Relaxed structures from a DFT study of the reaction CH3* + H* → CH4(g) (recombinative desorption) at the two atoms of the upper terrace's last dimer (Si-CH3 and Ge-H) on otherwise H-covered Si(001)-2×1 with rebonded SB steps

They can include metastable forms and reference structures, such as a clean host or a free molecule. Learned potentials proposed many of the starting structures, and made any amorphous part.

A slab (CGeH94Si203), relaxed in r2SCAN+rVV10 with the first 128 atoms held:
299
Lattice="15.3748 0 0 0 30.7495 0 0 0 25" pbc="T T F"
H 1.922 0.789 6
H 5.766 0.789 6
H 9.609 0.789 6
H 13.453 0.789 6
H 1.922 3.055 6
H 5.766 3.055 6
H 9.609 3.055 6
H 13.453 3.055 6
H 1.922 4.633 6
H 5.766 4.633 6
H 9.609 4.633 6
H 13.453 4.633 6
H 1.922 6.899 6
H 5.766 6.899 6
H 9.609 6.899 6
H 13.453 6.899 6
H 1.922 8.476 6
H 5.766 8.476 6
H 9.609 8.476 6
H 13.453 8.476 6
H 1.922 10.742 6
H 5.766 10.742 6
H 9.609 10.742 6
H 13.453 10.742 6
H 1.922 12.32 6
H 5.766 12.32 6
H 9.609 12.32 6
H 13.453 12.32 6
H 1.922 14.586 6
H 5.766 14.586 6
H 9.609 14.586 6
H 13.453 14.586 6
H 1.922 16.164 6
H 5.766 16.164 6
H 9.609 16.164 6
H 13.453 16.164 6
H 1.922 18.43 6
H 5.766 18.43 6
H 9.609 18.43 6
H 13.453 18.43 6
H 1.922 20.007 6
H 5.766 20.007 6
H 9.609 20.007 6
H 13.453 20.007 6
H 1.922 22.273 6
H 5.766 22.273 6
H 9.609 22.273 6
H 13.453 22.273 6
H 1.922 23.851 6
H 5.766 23.851 6
H 9.609 23.851 6
H 13.453 23.851 6
H 1.922 26.117 6
H 5.766 26.117 6
H 9.609 26.117 6
H 13.453 26.117 6
H 1.922 27.695 6
H 5.766 27.695 6
H 9.609 27.695 6
H 13.453 27.695 6
H 1.922 29.961 6
H 5.766 29.961 6
H 9.609 29.961 6
H 13.453 29.961 6
Si 1.922 1.922 6.968
Si 5.766 1.922 6.968
Si 9.609 1.922 6.968
Si 13.453 1.922 6.968
Si 1.922 5.766 6.968
Si 5.766 5.766 6.968
Si 9.609 5.766 6.968
Si 13.453 5.766 6.968
Si 1.922 9.609 6.968
Si 5.766 9.609 6.968
Si 9.609 9.609 6.968
Si 13.453 9.609 6.968
Si 1.922 13.453 6.968
Si 5.766 13.453 6.968
Si 9.609 13.453 6.968
Si 13.453 13.453 6.968
Si 1.922 17.297 6.968
Si 5.766 17.297 6.968
Si 9.609 17.297 6.968
Si 13.453 17.297 6.968
Si 1.922 21.14 6.968
Si 5.766 21.14 6.968
Si 9.609 21.14 6.968
Si 13.453 21.14 6.968
Si 1.922 24.984 6.968
Si 5.766 24.984 6.968
Si 9.609 24.984 6.968
Si 13.453 24.984 6.968
Si 1.922 28.828 6.968
Si 5.766 28.828 6.968
Si 9.609 28.828 6.968
Si 13.453 28.828 6.968
Si 0 1.922 8.327
Si 3.844 1.922 8.327
Si 7.687 1.922 8.327
Si 11.531 1.922 8.327
Si 0 5.766 8.327
Si 3.844 5.766 8.327
Si 7.687 5.766 8.327
Si 11.531 5.766 8.327
Si 0 9.609 8.327
Si 3.844 9.609 8.327
Si 7.687 9.609 8.327
Si 11.531 9.609 8.327
Si 0 13.453 8.327
Si 3.844 13.453 8.327
Si 7.687 13.453 8.327
Si 11.531 13.453 8.327
Si 0 17.297 8.327
Si 3.844 17.297 8.327
Si 7.687 17.297 8.327
Si 11.531 17.297 8.327
Si 0 21.14 8.327
Si 3.844 21.14 8.327
Si 7.687 21.14 8.327
Si 11.531 21.14 8.327
Si 0 24.984 8.327
Si 3.844 24.984 8.327
Si 7.687 24.984 8.327
Si 11.531 24.984 8.327
Si 0 28.828 8.327
Si 3.844 28.828 8.327
Si 7.687 28.828 8.327
Si 11.531 28.828 8.327
Si 0 3.844 9.63
Si 3.844 3.844 9.63
Si 7.688 3.844 9.63
Si 11.531 3.844 9.63
Si 3.863 11.526 9.615
Si 7.668 11.526 9.615
Si 11.549 11.527 9.617
Si 15.355 11.526 9.615
Si 3.863 26.911 9.615
Si 7.667 26.911 9.615
Si 11.55 26.911 9.615
Si 15.355 26.911 9.615
Si 3.869 15.38 9.669
Si 7.666 15.38 9.671
Si 11.556 15.38 9.669
Si 15.349 15.38 9.67
Si 3.876 19.219 9.71
Si 7.655 19.219 9.71
Si 11.563 19.218 9.711
Si 15.342 19.219 9.71
Si 3.868 23.057 9.669
Si 7.662 23.057 9.668
Si 11.556 23.057 9.669
Si 15.35 23.057 9.669
Si -0.001 7.717 9.793
Si 3.846 7.718 9.794
Si 7.685 7.717 9.794
Si 11.533 7.718 9.794
Si 3.846 30.719 9.794
Si 7.685 30.719 9.794
Si 11.533 30.719 9.794
Si 15.373 30.719 9.794
Si 1.922 3.843 10.944
Si 5.766 3.844 10.944
Si 9.609 3.843 10.944
Si 13.453 3.843 10.944
Si 1.922 11.497 10.868
Si 9.607 11.498 10.871
Si 1.922 26.94 10.869
Si 9.609 26.94 10.869
Si 5.765 11.579 10.956
Si 13.453 11.578 10.957
Si 1.922 15.381 10.952
Si 9.613 15.378 10.958
Si 1.922 19.219 11.006
Si 9.608 19.216 11.008
Si 1.922 23.056 10.953
Si 9.608 23.056 10.952
Si 5.765 26.858 10.957
Si 13.453 26.857 10.958
Si 5.767 15.428 11.072
Si 13.451 15.427 11.076
Si 5.765 23.01 11.072
Si 13.453 23.01 11.073
Si 1.922 7.757 11.233
Si 5.766 7.778 11.244
Si 9.608 7.757 11.233
Si 13.454 7.775 11.243
Si 5.765 19.22 11.172
Si 13.453 19.22 11.173
Si 1.922 30.679 11.234
Si 5.765 30.659 11.245
Si 9.609 30.68 11.234
Si 13.453 30.659 11.245
Si 1.923 13.394 12.161
Si 9.61 13.392 12.169
Si 1.922 25.043 12.161
Si 9.609 25.044 12.16
Si 5.768 13.469 12.335
Si 13.454 13.467 12.34
Si 1.923 17.269 12.303
Si 9.611 17.268 12.309
Si 1.922 21.168 12.304
Si 9.608 21.168 12.303
Si 5.765 24.967 12.338
Si 13.452 24.967 12.338
Si 1.922 2.01 12.428
Si 5.766 2.003 12.426
Si 9.609 2.009 12.428
Si 13.453 2.003 12.426
Si 1.922 5.677 12.428
Si 5.766 5.684 12.426
Si 9.609 5.677 12.428
Si 13.453 5.683 12.425
Si 1.922 9.848 12.524
Si 9.607 9.846 12.523
Si 1.922 28.588 12.525
Si 9.609 28.589 12.524
Si 5.766 9.879 12.558
Si 13.455 9.874 12.556
Si 5.768 17.275 12.553
Si 13.456 17.276 12.556
Si 5.765 21.165 12.555
Si 13.453 21.166 12.556
Si 5.765 28.558 12.559
Si 13.453 28.558 12.559
Si -0.001 2.638 13.641
Si 3.845 2.638 13.641
Si 7.686 2.638 13.641
Si 11.533 2.638 13.641
Si -0.002 5.049 13.641
Si 3.845 5.049 13.641
Si 7.686 5.049 13.641
Si 11.533 5.049 13.641
Si 0.064 13.132 13.567
Si 3.784 13.133 13.564
Si 7.748 13.139 13.574
Si 11.473 13.112 13.565
Si 0.062 25.304 13.567
Si 3.781 25.304 13.567
Si 7.749 25.304 13.566
Si 11.468 25.307 13.566
Si 0.024 10.632 13.735
Si 3.821 10.634 13.735
Si 7.71 10.638 13.734
Si 11.51 10.621 13.733
Si 0.023 27.802 13.736
Si 3.82 27.803 13.736
Si 7.711 27.803 13.736
Si 11.507 27.804 13.735
Si 0.118 17.181 13.804
Si 3.731 17.182 13.801
Si 7.802 17.173 13.804
Si 11.421 17.206 13.804
Si 0.116 21.257 13.804
Si 3.728 21.257 13.803
Si 7.802 21.257 13.803
Si 11.414 21.266 13.803
Si 0.712 15.067 14.899
Si 3.133 15.068 14.896
Si 8.344 15.066 14.947
Ge 10.811 15.069 14.939
Si 0.712 23.37 14.9
Si 3.132 23.37 14.9
Si 8.398 23.371 14.9
Si 10.818 23.376 14.9
H -0.001 2.112 15.039
H 3.845 2.112 15.039
H 7.686 2.111 15.039
H 11.532 2.112 15.039
H -0.001 5.575 15.039
H 3.844 5.575 15.039
H 7.687 5.575 15.039
H 11.532 5.575 15.038
Si 0.716 19.219 14.98
Si 3.131 19.219 14.979
Si 8.4 19.218 14.977
Si 10.816 19.234 14.981
H 0.04 10.141 15.145
H 3.805 10.144 15.145
H 7.725 10.142 15.143
H 11.494 10.126 15.142
H 0.039 28.294 15.146
H 3.804 28.294 15.145
H 7.727 28.294 15.145
H 11.491 28.295 15.145
H 0.232 15.068 16.314
H 3.618 15.069 16.31
H 0.227 23.37 16.313
H 3.617 23.37 16.313
H 7.913 23.371 16.313
H 11.304 23.373 16.313
H 11.318 15.07 16.396
H 0.223 19.218 16.39
H 3.625 19.218 16.389
H 7.909 19.221 16.388
H 11.307 19.231 16.393
H 6.583 15.084 16.696
C 7.675 15.063 16.709
H 7.994 14.166 17.243
H 8.027 15.937 17.26

A slab (GeH90Si203), relaxed in r2SCAN+rVV10 with the first 128 atoms held:
294
Lattice="15.3748 0 0 0 30.7495 0 0 0 25" pbc="T T F"
H 1.922 0.789 6
H 5.766 0.789 6
H 9.609 0.789 6
H 13.453 0.789 6
H 1.922 3.055 6
H 5.766 3.055 6
H 9.609 3.055 6
H 13.453 3.055 6
H 1.922 4.633 6
H 5.766 4.633 6
H 9.609 4.633 6
H 13.453 4.633 6
H 1.922 6.899 6
H 5.766 6.899 6
H 9.609 6.899 6
H 13.453 6.899 6
H 1.922 8.476 6
H 5.766 8.476 6
H 9.609 8.476 6
H 13.453 8.476 6
H 1.922 10.742 6
H 5.766 10.742 6
H 9.609 10.742 6
H 13.453 10.742 6
H 1.922 12.32 6
H 5.766 12.32 6
H 9.609 12.32 6
H 13.453 12.32 6
H 1.922 14.586 6
H 5.766 14.586 6
H 9.609 14.586 6
H 13.453 14.586 6
H 1.922 16.164 6
H 5.766 16.164 6
H 9.609 16.164 6
H 13.453 16.164 6
H 1.922 18.43 6
H 5.766 18.43 6
H 9.609 18.43 6
H 13.453 18.43 6
H 1.922 20.007 6
H 5.766 20.007 6
H 9.609 20.007 6
H 13.453 20.007 6
H 1.922 22.273 6
H 5.766 22.273 6
H 9.609 22.273 6
H 13.453 22.273 6
H 1.922 23.851 6
H 5.766 23.851 6
H 9.609 23.851 6
H 13.453 23.851 6
H 1.922 26.117 6
H 5.766 26.117 6
H 9.609 26.117 6
H 13.453 26.117 6
H 1.922 27.695 6
H 5.766 27.695 6
H 9.609 27.695 6
H 13.453 27.695 6
H 1.922 29.961 6
H 5.766 29.961 6
H 9.609 29.961 6
H 13.453 29.961 6
Si 1.922 1.922 6.968
Si 5.766 1.922 6.968
Si 9.609 1.922 6.968
Si 13.453 1.922 6.968
Si 1.922 5.766 6.968
Si 5.766 5.766 6.968
Si 9.609 5.766 6.968
Si 13.453 5.766 6.968
Si 1.922 9.609 6.968
Si 5.766 9.609 6.968
Si 9.609 9.609 6.968
Si 13.453 9.609 6.968
Si 1.922 13.453 6.968
Si 5.766 13.453 6.968
Si 9.609 13.453 6.968
Si 13.453 13.453 6.968
Si 1.922 17.297 6.968
Si 5.766 17.297 6.968
Si 9.609 17.297 6.968
Si 13.453 17.297 6.968
Si 1.922 21.14 6.968
Si 5.766 21.14 6.968
Si 9.609 21.14 6.968
Si 13.453 21.14 6.968
Si 1.922 24.984 6.968
Si 5.766 24.984 6.968
Si 9.609 24.984 6.968
Si 13.453 24.984 6.968
Si 1.922 28.828 6.968
Si 5.766 28.828 6.968
Si 9.609 28.828 6.968
Si 13.453 28.828 6.968
Si 0 1.922 8.327
Si 3.844 1.922 8.327
Si 7.687 1.922 8.327
Si 11.531 1.922 8.327
Si 0 5.766 8.327
Si 3.844 5.766 8.327
Si 7.687 5.766 8.327
Si 11.531 5.766 8.327
Si 0 9.609 8.327
Si 3.844 9.609 8.327
Si 7.687 9.609 8.327
Si 11.531 9.609 8.327
Si 0 13.453 8.327
Si 3.844 13.453 8.327
Si 7.687 13.453 8.327
Si 11.531 13.453 8.327
Si 0 17.297 8.327
Si 3.844 17.297 8.327
Si 7.687 17.297 8.327
Si 11.531 17.297 8.327
Si 0 21.14 8.327
Si 3.844 21.14 8.327
Si 7.687 21.14 8.327
Si 11.531 21.14 8.327
Si 0 24.984 8.327
Si 3.844 24.984 8.327
Si 7.687 24.984 8.327
Si 11.531 24.984 8.327
Si 0 28.828 8.327
Si 3.844 28.828 8.327
Si 7.687 28.828 8.327
Si 11.531 28.828 8.327
Si 0.001 3.843 9.63
Si 3.844 3.843 9.63
Si 7.688 3.844 9.63
Si 11.532 3.844 9.63
Si 3.853 11.526 9.614
Si 7.654 11.525 9.611
Si 11.536 11.531 9.623
Si 15.346 11.526 9.616
Si 3.864 26.911 9.616
Si 7.668 26.911 9.615
Si 11.551 26.911 9.615
Si 15.356 26.911 9.615
Si 3.871 15.379 9.67
Si 7.674 15.377 9.678
Si 11.563 15.379 9.671
Si 15.349 15.38 9.671
Si 3.874 19.22 9.709
Si 7.654 19.22 9.708
Si 11.567 19.22 9.708
Si 15.341 19.219 9.711
Si 3.869 23.057 9.669
Si 7.663 23.057 9.669
Si 11.557 23.057 9.668
Si 15.351 23.057 9.668
Si -0.001 7.716 9.793
Si 3.843 7.716 9.791
Si 7.687 7.717 9.792
Si 11.538 7.716 9.791
Si 3.846 30.719 9.794
Si 7.686 30.719 9.794
Si 11.533 30.719 9.794
Si 15.373 30.719 9.794
Si 1.922 3.843 10.944
Si 5.766 3.842 10.944
Si 9.61 3.844 10.944
Si 13.454 3.842 10.944
Si 1.913 11.496 10.868
Si 9.582 11.509 10.872
Si 1.922 26.94 10.869
Si 9.61 26.943 10.868
Si 5.756 11.574 10.954
Si 13.444 11.578 10.962
Si 1.923 15.38 10.953
Si 9.625 15.384 10.969
Si 1.921 19.218 11.006
Si 9.61 19.231 10.997
Si 1.922 23.056 10.953
Si 9.61 23.062 10.951
Si 5.766 26.857 10.957
Si 13.454 26.858 10.957
Si 5.772 15.425 11.075
Si 13.455 15.427 11.082
Si 5.767 23.01 11.073
Si 13.455 23.011 11.071
Si 1.922 7.756 11.233
Si 5.763 7.769 11.237
Si 9.616 7.754 11.226
Si 13.457 7.775 11.243
Si 5.764 19.223 11.169
Si 13.453 19.218 11.177
Si 1.922 30.679 11.234
Si 5.766 30.659 11.245
Si 9.61 30.681 11.234
Si 13.453 30.659 11.245
Si 1.916 13.392 12.16
Si 9.63 13.402 12.206
Si 1.923 25.043 12.161
Si 9.61 25.048 12.16
Si 5.75 13.463 12.337
Si 13.444 13.466 12.347
Si 1.922 17.269 12.304
Si 9.637 17.286 12.303
Si 1.923 21.168 12.304
Si 9.613 21.175 12.301
Si 5.767 24.968 12.338
Si 13.454 24.968 12.337
Si 1.922 2.009 12.428
Si 5.766 2.003 12.427
Si 9.61 2.01 12.428
Si 13.454 2.003 12.426
Si 1.922 5.676 12.428
Si 5.765 5.681 12.426
Si 9.612 5.678 12.427
Si 13.454 5.683 12.425
Si 1.92 9.846 12.523
Si 9.632 9.842 12.511
Si 5.756 9.865 12.548
Si 5.759 17.276 12.548
Si 1.922 28.588 12.525
Si 9.61 28.591 12.525
Si 13.456 9.872 12.557
Si 13.447 17.275 12.565
Si 5.767 21.165 12.557
Si 13.454 21.168 12.554
Si 5.766 28.558 12.559
Si 13.454 28.559 12.559
Si -0.001 2.638 13.642
Si 3.846 2.637 13.642
Si 7.687 2.64 13.641
Si 11.534 2.638 13.642
Si -0.001 5.048 13.642
Si 3.845 5.048 13.641
Si 11.534 5.049 13.641
Si 7.688 5.051 13.64
Si 0.059 13.132 13.567
Si 3.771 13.127 13.57
Si 7.71 13.051 13.58
Si 11.484 13.13 13.616
Si 0.063 25.303 13.567
Si 3.782 25.303 13.567
Si 7.751 25.307 13.566
Si 11.47 25.308 13.566
Si 0.024 10.632 13.735
Si 3.818 10.628 13.735
Si 7.72 10.565 13.718
Si 11.522 10.634 13.74
Si 0.024 27.802 13.736
Si 3.82 27.802 13.736
Si 7.712 27.805 13.735
Si 11.508 27.805 13.735
Si 0.115 17.18 13.803
Si 3.727 17.181 13.805
Si 7.799 17.222 13.787
Si 11.42 17.166 13.829
Si 0.116 21.256 13.803
Si 3.729 21.257 13.803
Si 7.808 21.264 13.801
Si 11.419 21.265 13.801
Si 8.68 15.047 14.464
Si 0.71 15.066 14.9
Si 3.13 15.066 14.9
Si 0.712 23.37 14.9
Si 3.133 23.37 14.9
Si 8.402 23.376 14.9
Si 10.823 23.376 14.899
H 0 2.111 15.039
H 3.845 2.112 15.039
H 7.688 2.115 15.039
H 11.532 2.112 15.039
H 0 5.575 15.039
H 3.846 5.575 15.039
H 7.687 5.578 15.037
H 11.533 5.576 15.038
Si 0.714 19.218 14.98
Si 3.129 19.22 14.981
Si 8.429 19.238 14.984
Si 10.842 19.226 14.977
H 0.041 10.139 15.144
H 3.805 10.134 15.144
H 7.731 10.106 15.137
H 11.488 10.105 15.136
H 0.04 28.294 15.146
H 3.805 28.294 15.146
H 7.727 28.296 15.145
H 11.492 28.297 15.145
Ge 10.952 15.061 15.191
H 0.229 15.067 16.314
H 3.62 15.064 16.311
H 0.228 23.37 16.313
H 3.618 23.37 16.314
H 7.916 23.373 16.312
H 11.307 23.376 16.312
H 0.222 19.219 16.39
H 3.624 19.218 16.39
H 7.916 19.217 16.386
H 11.319 19.243 16.392

A slab (GeH90Si203), relaxed in r2SCAN+rVV10 with the first 128 atoms held:
294
Lattice="15.3748 0 0 0 30.7495 0 0 0 25" pbc="T T F"
H 1.922 0.789 6
H 5.766 0.789 6
H 9.609 0.789 6
H 13.453 0.789 6
H 1.922 3.055 6
H 5.766 3.055 6
H 9.609 3.055 6
H 13.453 3.055 6
H 1.922 4.633 6
H 5.766 4.633 6
H 9.609 4.633 6
H 13.453 4.633 6
H 1.922 6.899 6
H 5.766 6.899 6
H 9.609 6.899 6
H 13.453 6.899 6
H 1.922 8.476 6
H 5.766 8.476 6
H 9.609 8.476 6
H 13.453 8.476 6
H 1.922 10.742 6
H 5.766 10.742 6
H 9.609 10.742 6
H 13.453 10.742 6
H 1.922 12.32 6
H 5.766 12.32 6
H 9.609 12.32 6
H 13.453 12.32 6
H 1.922 14.586 6
H 5.766 14.586 6
H 9.609 14.586 6
H 13.453 14.586 6
H 1.922 16.164 6
H 5.766 16.164 6
H 9.609 16.164 6
H 13.453 16.164 6
H 1.922 18.43 6
H 5.766 18.43 6
H 9.609 18.43 6
H 13.453 18.43 6
H 1.922 20.007 6
H 5.766 20.007 6
H 9.609 20.007 6
H 13.453 20.007 6
H 1.922 22.273 6
H 5.766 22.273 6
H 9.609 22.273 6
H 13.453 22.273 6
H 1.922 23.851 6
H 5.766 23.851 6
H 9.609 23.851 6
H 13.453 23.851 6
H 1.922 26.117 6
H 5.766 26.117 6
H 9.609 26.117 6
H 13.453 26.117 6
H 1.922 27.695 6
H 5.766 27.695 6
H 9.609 27.695 6
H 13.453 27.695 6
H 1.922 29.961 6
H 5.766 29.961 6
H 9.609 29.961 6
H 13.453 29.961 6
Si 1.922 1.922 6.968
Si 5.766 1.922 6.968
Si 9.609 1.922 6.968
Si 13.453 1.922 6.968
Si 1.922 5.766 6.968
Si 5.766 5.766 6.968
Si 9.609 5.766 6.968
Si 13.453 5.766 6.968
Si 1.922 9.609 6.968
Si 5.766 9.609 6.968
Si 9.609 9.609 6.968
Si 13.453 9.609 6.968
Si 1.922 13.453 6.968
Si 5.766 13.453 6.968
Si 9.609 13.453 6.968
Si 13.453 13.453 6.968
Si 1.922 17.297 6.968
Si 5.766 17.297 6.968
Si 9.609 17.297 6.968
Si 13.453 17.297 6.968
Si 1.922 21.14 6.968
Si 5.766 21.14 6.968
Si 9.609 21.14 6.968
Si 13.453 21.14 6.968
Si 1.922 24.984 6.968
Si 5.766 24.984 6.968
Si 9.609 24.984 6.968
Si 13.453 24.984 6.968
Si 1.922 28.828 6.968
Si 5.766 28.828 6.968
Si 9.609 28.828 6.968
Si 13.453 28.828 6.968
Si 0 1.922 8.327
Si 3.844 1.922 8.327
Si 7.687 1.922 8.327
Si 11.531 1.922 8.327
Si 0 5.766 8.327
Si 3.844 5.766 8.327
Si 7.687 5.766 8.327
Si 11.531 5.766 8.327
Si 0 9.609 8.327
Si 3.844 9.609 8.327
Si 7.687 9.609 8.327
Si 11.531 9.609 8.327
Si 0 13.453 8.327
Si 3.844 13.453 8.327
Si 7.687 13.453 8.327
Si 11.531 13.453 8.327
Si 0 17.297 8.327
Si 3.844 17.297 8.327
Si 7.687 17.297 8.327
Si 11.531 17.297 8.327
Si 0 21.14 8.327
Si 3.844 21.14 8.327
Si 7.687 21.14 8.327
Si 11.531 21.14 8.327
Si 0 24.984 8.327
Si 3.844 24.984 8.327
Si 7.687 24.984 8.327
Si 11.531 24.984 8.327
Si 0 28.828 8.327
Si 3.844 28.828 8.327
Si 7.687 28.828 8.327
Si 11.531 28.828 8.327
Si 0 3.843 9.63
Si 3.843 3.843 9.63
Si 7.687 3.843 9.63
Si 11.53 3.843 9.63
Si 3.87 11.527 9.616
Si 7.676 11.528 9.618
Si 11.561 11.524 9.611
Si 15.362 11.526 9.615
Si 3.862 26.911 9.615
Si 7.667 26.911 9.615
Si 11.55 26.911 9.615
Si 15.355 26.911 9.615
Si 3.869 15.381 9.67
Si 7.664 15.381 9.674
Si 11.547 15.379 9.676
Si 15.345 15.38 9.674
Si 3.879 19.218 9.712
Si 7.654 19.22 9.709
Si 11.565 19.22 9.708
Si 15.345 19.22 9.709
Si 3.867 23.057 9.668
Si 7.661 23.058 9.667
Si 11.555 23.057 9.668
Si 15.349 23.057 9.669
Si 0.002 7.715 9.79
Si 3.845 7.717 9.793
Si 7.681 7.715 9.79
Si 11.53 7.716 9.793
Si 3.845 30.719 9.794
Si 7.685 30.719 9.794
Si 11.533 30.719 9.794
Si 15.373 30.719 9.794
Si 1.922 3.843 10.944
Si 5.765 3.842 10.944
Si 9.608 3.84 10.944
Si 13.453 3.84 10.944
Si 1.928 11.496 10.869
Si 9.626 11.486 10.864
Si 9.607 23.065 10.95
Si 1.921 26.94 10.869
Si 9.608 26.945 10.867
Si 5.772 11.577 10.962
Si 13.46 11.571 10.956
Si 1.92 15.381 10.954
Si 9.603 15.378 10.975
Si 1.923 19.219 11.007
Si 9.609 19.233 11.001
Si 1.921 23.057 10.953
Si 5.764 26.859 10.957
Si 13.453 26.859 10.957
Si 5.765 15.43 11.078
Si 13.443 15.425 11.083
Si 5.764 23.012 11.071
Si 13.452 23.013 11.073
Si 9.601 7.747 11.228
Si 1.922 7.755 11.233
Si 5.763 7.775 11.244
Si 13.457 7.764 11.233
Si 5.768 19.22 11.178
Si 13.456 19.228 11.169
Si 1.922 30.679 11.234
Si 5.765 30.66 11.244
Si 9.608 30.681 11.232
Si 13.453 30.66 11.244
Si 1.926 13.392 12.161
Si 9.602 13.38 12.183
Si 1.921 25.044 12.161
Si 9.607 25.05 12.159
Si 5.767 13.469 12.341
Si 13.464 13.459 12.344
Si 1.924 17.27 12.305
Si 9.596 17.285 12.311
Si 1.921 21.169 12.304
Si 9.605 21.181 12.301
Si 5.764 24.97 12.337
Si 13.451 24.97 12.339
Si 1.922 2.009 12.428
Si 5.765 2.002 12.426
Si 9.608 2.009 12.429
Si 13.453 2.002 12.427
Si 1.922 5.676 12.429
Si 5.765 5.682 12.426
Si 9.607 5.672 12.427
Si 13.453 5.679 12.425
Si 1.924 9.845 12.523
Si 9.586 9.83 12.512
Si 13.466 9.856 12.544
Si 1.921 28.589 12.525
Si 9.607 28.594 12.522
Si 5.763 9.873 12.56
Si 5.77 17.275 12.564
Si 13.466 17.284 12.552
Si 5.764 21.17 12.555
Si 13.451 21.171 12.558
Si 5.764 28.56 12.558
Si 13.453 28.561 12.557
Si 3.845 2.637 13.642
Si 7.685 2.636 13.642
Si 11.532 2.637 13.641
Si 15.373 2.637 13.642
Si -0.001 5.047 13.642
Si 3.845 5.048 13.642
Si 7.684 5.047 13.642
Si 11.531 5.048 13.64
Si 11.495 13.022 13.563
Si 0.071 13.125 13.572
Si 3.783 13.132 13.569
Si 7.74 13.142 13.591
Si 0.061 25.305 13.567
Si 3.78 25.305 13.567
Si 7.747 25.311 13.565
Si 11.466 25.318 13.565
Si 11.505 10.547 13.714
Si 0.025 10.625 13.735
Si 3.82 10.632 13.736
Si 7.698 10.637 13.742
Si 0.023 27.804 13.736
Si 3.819 27.803 13.736
Si 7.71 27.808 13.734
Si 11.506 27.812 13.733
Si 0.121 17.183 13.808
Si 3.73 17.182 13.806
Si 7.801 17.168 13.829
Si 11.432 17.289 13.8
Si 0.115 21.259 13.805
Si 3.728 21.259 13.804
Si 7.799 21.27 13.802
Si 11.409 21.293 13.801
Ge 10.571 15.081 14.535
Si 0.713 15.066 14.901
Si 3.134 15.067 14.901
Si 0.711 23.372 14.901
Si 3.132 23.372 14.901
Si 8.395 23.383 14.901
Si 10.814 23.396 14.901
H -0.001 2.11 15.039
H 3.844 2.111 15.039
H 7.686 2.109 15.039
H 11.531 2.112 15.039
H 3.844 5.574 15.039
H 7.687 5.574 15.039
H 11.531 5.576 15.037
H 15.373 5.575 15.039
Si 8.286 15.072 15.005
Si 0.717 19.222 14.983
Si 3.131 19.221 14.982
Si 8.38 19.236 14.985
Si 10.793 19.286 14.995
H 0.037 10.13 15.143
H 3.802 10.14 15.145
H 7.73 10.121 15.143
H 11.492 10.081 15.132
H 0.039 28.296 15.145
H 3.804 28.295 15.145
H 7.726 28.299 15.144
H 11.49 28.303 15.143
H 0.228 15.066 16.314
H 3.614 15.067 16.315
H 0.227 23.371 16.314
H 3.616 23.371 16.314
H 7.907 23.381 16.313
H 11.304 23.386 16.312
H 0.222 19.22 16.392
H 3.624 19.221 16.392
H 7.897 19.25 16.398
H 11.305 19.26 16.397
